Relaxed structures: Cmcm Sr3Sn2O7(100) on Pm-3m SrTiO3(100)

1 cell of Sr3Sn2O7(100) on 2 of SrTiO3(100), with [010] along [011]; the film is strained by −3.3% and −4.7% in the plane and +3.9% along its normal. The learned potential PET-MAD placed the film on the substrate, for up to three pairs of terminations. DFT then relaxed up to 6 Å on each side of the interface, with the rest of the substrate held and the rest of the film rigid, and the same atoms of each slab alone.

The interface (58 O, 8 Sn, 22 Sr and 10 Ti atoms), relaxed in r2SCAN+rVV10:
98
Lattice="3.902 3.902 0 -3.902 3.902 0 0 0 51.84" pbc="T T F"
O 1.948 1.948 6.714
O 1.948 5.85 6.714
Sr -3.898 3.904 6.923
Sr 0.004 3.904 6.923
Ti -1.95 1.952 8.614
Ti 1.952 1.952 8.614
O -0.001 1.949 8.66
O -1.952 3.9 8.659
O 1.95 3.9 8.659
O -0.001 5.851 8.66
O 1.95 1.949 10.626
O 1.95 5.851 10.626
Sr -3.9 3.903 10.668
Sr 0.002 3.903 10.668
Ti -1.951 1.951 12.56
O 0 1.951 12.56
Ti 1.951 1.951 12.56
O -1.951 3.902 12.56
O 1.951 3.902 12.56
O 0 5.853 12.56
Sr 0 0 14.512
O -1.951 1.951 14.512
O 1.951 1.951 14.512
Sr 0 3.902 14.512
Ti -1.951 1.951 16.462
O 0 1.951 16.462
Ti 1.951 1.951 16.462
O -1.951 3.902 16.462
O 1.951 3.902 16.462
O 0 5.853 16.462
Sr 0 0 18.413
O -1.951 1.951 18.413
O 1.951 1.951 18.413
Sr 0 3.902 18.413
O 1.929 3.897 20.327
O 0.006 5.877 20.331
O 0.006 1.919 20.386
Ti 1.941 1.971 20.36
O -1.918 3.897 20.388
Ti 1.931 5.862 20.36
Sr -0.017 3.919 22.295
Sr 3.883 3.918 22.295
O 1.91 5.784 22.307
O -1.886 5.902 22.306
O 0.012 1.994 24.166
O -1.991 3.893 24.158
Ti -1.98 1.985 24.257
Ti 1.913 1.976 24.257
O 2.001 3.892 24.324
O 0.013 5.805 24.317
Sr -0.027 0.035 26.141
Sr -0.036 3.926 26.138
O -1.814 2.041 26.2
O -2.029 5.71 26.2
O 1.503 3.883 28.09
O 0.023 6.306 28.101
Sn -1.917 5.847 28.283
Sn 1.96 5.822 28.283
O 0.021 1.507 28.43
O -1.507 3.883 28.44
Sr -3.798 3.849 30.344
Sr 0.056 3.803 30.347
O 1.771 5.622 30.354
O -1.726 6.045 30.354
O 0.05 1.911 32.111
O -1.906 3.856 32.104
Sn -1.901 5.809 32.432
Sn 1.999 5.804 32.432
O 2.005 3.856 32.728
O 0.049 5.803 32.717
Sr -3.851 3.853 34.389
Sr 0.047 3.853 34.388
O -1.717 2.095 34.528
O -2.085 5.613 34.527
O 0.234 4.046 36.835
O -0.138 7.568 36.835
Sr -1.897 5.804 36.975
Sr 1.999 5.803 36.975
O 0.058 1.905 38.636
O -1.902 3.849 38.643
Sn -3.851 3.859 38.931
Sn 0.047 3.853 38.931
O 2 3.864 39.252
O 0.041 5.807 39.258
O -0.199 3.596 41.002
O -3.604 4.111 41.002
Sr -1.871 5.847 40.995
Sr 1.959 5.773 40.996
O 2.001 3.866 42.735
O 0.037 5.805 42.726
Sn -3.851 3.856 43.078
Sn 0.048 3.852 43.078
O 0.058 1.903 43.381
O -1.902 3.844 43.371
Sr -1.878 5.822 45.006
Sr 1.98 5.783 45.006
O 0.244 4.056 45.137
O -0.147 7.551 45.136

The strained slab of Cmcm Sr3Sn2O7(100) alone (28 O, 8 Sn and 12 Sr atoms), relaxed in r2SCAN+rVV10:
48
Lattice="3.902 3.902 0 -3.902 3.902 0 0 0 32" pbc="T T F"
O -1.789 2.016 6.526
O -2.008 5.688 6.527
Sr -0.018 0.09 6.637
Sr -0.091 3.922 6.635
O 1.481 3.882 8.47
O 0.024 6.329 8.48
Sn -1.921 5.846 8.599
Sn 1.962 5.826 8.597
O 0.022 1.48 8.783
O -1.476 3.883 8.79
Sr -3.804 3.844 10.704
Sr 0.063 3.808 10.704
O 1.775 5.63 10.687
O -1.732 6.042 10.687
O 0.051 1.913 12.449
O -1.905 3.858 12.442
Sn -1.902 1.904 12.77
Sn -1.9 5.811 12.77
O 2.006 3.858 13.066
O 0.051 5.805 13.055
Sr -3.849 3.856 14.727
Sr 0.048 3.855 14.726
O -1.716 2.097 14.866
O -2.084 5.615 14.865
O 0.235 4.048 17.173
O -0.137 7.57 17.173
Sr -1.902 1.903 17.313
Sr -1.896 5.806 17.312
O 0.059 1.907 18.974
O -1.901 3.85 18.981
Sn -3.85 3.861 19.269
Sn 0.048 3.855 19.269
O 2.001 3.866 19.59
O 0.042 5.809 19.596
O -0.198 3.598 21.34
O -3.603 4.112 21.34
Sr -1.87 5.849 21.333
Sr 1.96 5.775 21.334
O 2.002 3.869 23.073
O 0.038 5.807 23.064
Sn -3.85 3.858 23.416
Sn 0.049 3.854 23.416
O 0.059 1.905 23.719
O -1.901 3.846 23.709
Sr -1.877 5.824 25.344
Sr 1.981 5.785 25.344
O 0.245 4.058 25.474
O -0.145 7.553 25.474

The interface (58 O, 8 Sn, 22 Sr and 10 Ti atoms), relaxed in r2SCAN+rVV10:
98
Lattice="3.902 3.902 0 -3.902 3.902 0 0 0 51.84" pbc="T T F"
O 0.046 1.979 6.519
O -1.913 3.936 6.513
O 1.989 3.936 6.513
O 0.046 5.881 6.519
Ti 1.89 1.905 6.607
Ti 1.89 5.807 6.607
Sr -0.035 3.886 8.347
Sr 3.867 3.886 8.347
O -1.932 1.957 8.447
O -1.932 5.859 8.447
Ti 1.908 1.948 10.415
O 0.022 1.952 10.398
O -1.923 3.902 10.399
O 1.979 3.902 10.399
Ti 1.908 5.85 10.415
O 0.022 5.854 10.398
Sr 0 0 12.337
O -1.951 1.951 12.337
O 1.951 1.951 12.337
Sr 0 3.902 12.337
Ti -1.951 1.951 14.288
O 0 1.951 14.288
Ti 1.951 1.951 14.288
O -1.951 3.902 14.288
O 1.951 3.902 14.288
O 0 5.853 14.288
Sr 0 0 16.239
O -1.951 1.951 16.239
O 1.951 1.951 16.239
Sr 0 3.902 16.239
Ti -1.951 1.951 18.19
O 0 1.951 18.19
Ti 1.951 1.951 18.19
O -1.951 3.902 18.19
O 1.951 3.902 18.19
O 0 5.853 18.19
O 1.958 1.958 20.133
Sr -0.001 3.905 20.104
Sr 3.898 3.904 20.104
O 1.945 5.846 20.133
Ti -1.956 1.96 22.113
O 0.001 1.952 22.066
Ti 1.941 1.955 22.113
O -1.95 3.902 22.066
O 1.954 3.902 22.095
O 0.002 5.851 22.095
Sr -0.004 0.004 23.873
Sr -0.003 3.906 23.873
O 1.926 1.93 24.053
O -1.928 1.977 24.053
O 3.771 3.858 26.361
O 0.044 4.035 26.361
Sr -1.899 5.846 26.502
Sr 1.959 5.803 26.502
O 0.411 1.985 28.341
O -1.984 3.492 28.344
Sn -0.02 0.042 28.464
Sn -0.041 3.923 28.464
O 1.919 4.339 28.64
O -0.436 5.886 28.643
O 0.164 0.235 30.549
O -0.228 3.733 30.549
Sr 1.884 2.057 30.557
Sr 1.845 5.921 30.556
O 1.894 3.966 32.309
O -0.061 5.911 32.302
Sn -0.056 0.06 32.63
Sn -0.059 3.957 32.63
O -0.053 2.009 32.926
O -2.008 3.956 32.915
Sr 1.896 2.006 34.587
Sr 1.891 5.908 34.586
O 3.661 3.766 34.725
O 0.128 4.15 34.726
O 1.706 1.819 37.033
O -1.823 2.2 37.033
Sr -0.052 0.055 37.173
Sr -0.058 3.956 37.173
O 1.903 3.96 38.834
O -0.057 5.904 38.841
Sn 1.895 2.012 39.129
Sn 1.892 5.908 39.129
O -0.057 2.017 39.45
O -2.016 3.96 39.456
Sr -0.027 0.098 41.193
O 2.143 2.264 41.2
Sr -0.098 3.926 41.194
O 1.646 5.651 41.2
O -0.057 2.019 42.933
O -2.02 3.958 42.925
Sn 1.896 2.009 43.276
Sn 1.893 5.907 43.277
O 1.903 3.958 43.579
O -0.057 5.899 43.569
Sr -0.033 0.073 45.204
Sr -0.077 3.936 45.204
O 1.698 1.802 45.334
O -1.814 2.209 45.335
